Relaxed structures: Im-3m Na(110) on I4/mmm TiH2(101)

6 cells of Na(110) on 9 of TiH2(101), with [001] along [1-5-1]; the film is strained by +1.2% and +0.5% in the plane and −0.4% along its normal. The learned potential PET-MAD placed the film on the substrate, for up to three pairs of terminations. DFT then relaxed up to 6 Å on each side of the interface, with the rest of the substrate held and the rest of the film rigid, and the same atoms of each slab alone.

The interface (H72Na24Ti36), relaxed in r2SCAN+rVV10:
132
Lattice="-1.9064 -8.1862 0 9.2189 0 0 0 0 33.6" pbc="T T F"
H -1.395 -6.643 6.769
H 1.678 -6.643 6.769
H 4.751 -6.643 6.769
H 0.265 -3.914 6.769
H 3.338 -3.914 6.769
H 6.411 -3.914 6.769
H 1.925 -1.185 6.769
H 4.998 -1.185 6.769
H 8.071 -1.185 6.769
Ti 0.171 -5.726 7.554
Ti 3.244 -5.726 7.554
Ti 6.317 -5.726 7.554
Ti 1.831 -2.997 7.554
Ti 4.904 -2.997 7.554
Ti 7.977 -2.997 7.554
Ti 0.417 -0.268 7.554
Ti 3.49 -0.268 7.554
Ti 6.563 -0.268 7.554
H 0.05 -7.522 8.145
H 3.123 -7.522 8.145
H 6.196 -7.522 8.145
H 1.71 -4.793 8.145
H 4.783 -4.793 8.145
H 7.856 -4.793 8.145
H 0.297 -2.065 8.145
H 3.37 -2.065 8.145
H 6.443 -2.065 8.145
H 0.106 -5.682 9.396
H 3.179 -5.682 9.396
H 6.252 -5.682 9.396
H 1.766 -2.953 9.396
H 4.839 -2.953 9.396
H 7.912 -2.953 9.396
H 0.352 -0.225 9.396
H 3.425 -0.225 9.396
H 6.498 -0.225 9.396
Ti -0.014 -7.474 10.052
Ti 3.058 -7.474 10.052
Ti 6.131 -7.474 10.052
Ti 1.645 -4.746 10.052
Ti 4.718 -4.746 10.052
Ti 7.791 -4.746 10.052
Ti 0.232 -2.017 10.052
Ti 3.305 -2.017 10.052
Ti 6.378 -2.017 10.052
H 1.526 -6.543 10.667
H 4.599 -6.543 10.667
H 7.672 -6.543 10.667
H 0.113 -3.814 10.667
H 3.186 -3.814 10.667
H 6.258 -3.814 10.667
H 1.772 -1.086 10.667
H 4.845 -1.086 10.667
H 7.918 -1.086 10.667
H -0.129 -7.396 11.949
H 2.95 -7.401 11.949
H 1.536 -4.67 11.947
H 7.678 -4.663 11.947
H 0.122 -1.933 11.949
H 6.269 -1.937 11.949
H 6.019 -7.392 11.95
H 4.609 -4.668 11.951
H 3.196 -1.941 11.951
Ti 1.406 -6.464 12.565
Ti 4.479 -6.457 12.573
Ti 7.545 -6.452 12.569
Ti -0.007 -3.725 12.559
Ti 3.07 -3.732 12.57
Ti 6.136 -3.726 12.574
Ti 1.654 -0.998 12.57
Ti 4.727 -1.006 12.576
Ti 7.8 -0.993 12.569
H -0.12 -5.525 13.215
H 2.953 -5.534 13.233
H 6.022 -5.523 13.249
H 1.548 -2.801 13.23
H 7.689 -2.791 13.225
H 0.132 -0.064 13.243
H 3.201 -0.075 13.242
H 6.274 -0.069 13.239
H 4.612 -2.802 13.253
H 1.332 -6.422 14.495
H 4.427 -6.405 14.511
H 7.488 -6.394 14.507
H -0.059 -3.657 14.493
H 3.026 -3.702 14.504
H 6.088 -3.662 14.51
H 1.603 -0.963 14.504
H 4.668 -0.959 14.509
H 7.758 -0.92 14.507
Ti 2.868 -5.506 15.113
Ti -0.197 -5.444 15.085
Ti 5.959 -5.448 15.145
Ti 1.504 -2.767 15.11
Ti 7.63 -2.701 15.099
Ti 0.092 -0.002 15.135
Ti 3.127 -0.028 15.134
Ti 6.203 -0.014 15.122
Ti 4.551 -2.748 15.153
H 2.776 -7.314 15.926
H 5.872 -7.276 15.861
H -0.264 -7.249 15.898
H 1.375 -4.577 15.913
H 4.426 -4.566 15.897
H 7.535 -4.507 15.885
H 0.003 -1.824 15.893
H 3.04 -1.833 15.945
H 6.113 -1.814 15.933
Na 0.391 -6.281 18.031
Na 7.036 -3.6 18.036
Na 1.053 -1.764 18.048
Na 4.693 -0.793 17.975
Na 5.956 -7.296 18.094
Na 3.559 -4.489 18.051
Na -0.218 -8.124 21.144
Na 3.177 -6.769 21.055
Na 0.74 -4.039 21.058
Na 4.128 -2.658 21.136
Na 7.514 -1.329 21.069
Na 6.566 -5.403 21.159
Na 6.086 -7.447 24.111
Na 0.258 -6.082 24.111
Na 3.648 -4.718 24.111
Na 7.039 -3.354 24.111
Na 1.211 -1.989 24.111
Na 4.602 -0.625 24.111
Na -0.219 -8.125 27.056
Na 3.172 -6.761 27.056
Na 6.563 -5.396 27.056
Na 0.735 -4.032 27.056
Na 4.125 -2.667 27.056
Na 7.516 -1.303 27.056

The strained slab of Im-3m Na(110) alone (Na24), relaxed in r2SCAN+rVV10:
24
Lattice="-1.9064 -8.1862 0 9.2189 0 0 0 0 22.4" pbc="T T F"
Na 6.084 -7.434 6.526
Na 0.257 -6.071 6.517
Na 3.647 -4.707 6.53
Na 7.039 -3.341 6.533
Na 1.211 -1.977 6.523
Na 4.601 -0.612 6.537
Na -0.227 -8.116 9.659
Na 3.167 -6.755 9.665
Na 6.554 -5.388 9.662
Na 0.729 -4.028 9.659
Na 4.117 -2.661 9.666
Na 7.509 -1.297 9.663
Na 6.088 -7.44 12.652
Na 0.26 -6.075 12.652
Na 3.65 -4.711 12.652
Na 7.041 -3.347 12.652
Na 1.213 -1.982 12.652
Na 4.604 -0.618 12.652
Na -0.217 -8.118 15.596
Na 3.174 -6.754 15.596
Na 6.565 -5.389 15.596
Na 0.736 -4.025 15.596
Na 4.127 -2.66 15.596
Na 7.518 -1.296 15.596
